Relaxed crystal structures

Ni2GaO2(BO3) (Pbam), relaxed in HSE06:
{"group": "Pbam", "cell": {"a": 9.234, "b": 12.15, "c": 2.969}, "sites": [["Ni", "2a", 0, 0, 0], ["Ni", "2d", 0, 0.5, 0.5], ["Ni", "4g", 0.0007, 0.2815, 0], ["Ga", "4h", 0.2387, 0.884, 0.5], ["B", "4h", 0.2285, 0.1389, 0.5], ["O", "4g", 0.1105, 0.8569, 0], ["O", "4g", 0.1197, 0.4211, 0], ["O", "4h", 0.1234, 0.6404, 0.5], ["O", "4h", 0.1522, 0.0411, 0.5], ["O", "4h", 0.154, 0.2374, 0.5]]}

NiAs2O6 (P42/mnm), relaxed in HSE06:
{"group": "P4_2/mnm", "cell": {"a": 4.421, "c": 8.551}, "sites": [["Ni", "2a", 0, 0, 0], ["As", "4e", 0, 0, 0.3315], ["O", "4f", 0.3186, 0.3186, 0], ["O", "8j", 0.2976, 0.2976, 0.3214]]}

NiSiTeO6 (P312), relaxed in HSE06:
{"group": "P312", "cell": {"a": 4.837, "c": 4.463}, "sites": [["Ni", "1a", 0, 0, 0], ["Si", "1d", "1/3", "2/3", 0.5], ["Te", "1f", "2/3", "1/3", 0.5], ["O", "6l", 0.3509, -0.0184, 0.275]]}

NiSbAsO6 (P312), relaxed in HSE06:
{"group": "P312", "cell": {"a": 4.965, "c": 4.464}, "sites": [["Ni", "1a", 0, 0, 0], ["As", "1d", "1/3", "2/3", 0.5], ["Sb", "1f", "2/3", "1/3", 0.5], ["O", "6l", 0.3461, -0.0203, 0.2703]]}

NiTiTeO6 (P312), relaxed in HSE06:
{"group": "P312", "cell": {"a": 5.051, "c": 4.449}, "sites": [["Ni", "1a", 0, 0, 0], ["Ti", "1d", "1/3", "2/3", 0.5], ["Te", "1f", "2/3", "1/3", 0.5], ["O", "6l", 0.3564, 0.0053, 0.2677]]}

Ni2GeAs2TeO12 (P312), relaxed in HSE06:
{"group": "P312", "cell": {"a": 4.838, "c": 9.463}, "sites": [["Ni", "2g", 0, 0, 0.2552], ["As", "1c", "1/3", "2/3", 0], ["As", "1e", "2/3", "1/3", 0], ["Ge", "1d", "1/3", "2/3", 0.5], ["Te", "1f", "2/3", "1/3", 0.5], ["O", "6l", 0.3673, 0, 0.8942], ["O", "6l", 0.3497, -0.0046, 0.6107]]}

Ni2GeAs2TeO12 (P312), relaxed in HSE06:
{"group": "P312", "cell": {"a": 4.856, "c": 8.946}, "sites": [["Ni", "2g", 0, 0, 0.2451], ["As", "1c", "1/3", "2/3", 0], ["As", "1e", "2/3", "1/3", 0], ["Ge", "1d", "1/3", "2/3", 0.5], ["Te", "1f", "2/3", "1/3", 0.5], ["O", "6l", 0.3646, 0.0001, 0.8894], ["O", "6l", 0.351, -0.0046, 0.3831]]}

NiGeTeO6 (P42nm), relaxed in HSE06:
{"group": "P4_2nm", "cell": {"a": 4.544, "c": 8.889}, "sites": [["Ni", "2a", 0, 0, 0], ["Ge", "2a", 0, 0, 0.3306], ["Te", "2a", 0, 0, 0.6669], ["O", "4c", 0.3144, 0.3144, -0.0028], ["O", "4c", 0.2976, 0.2976, 0.3243], ["O", "4c", 0.3008, 0.3008, 0.6753]]}
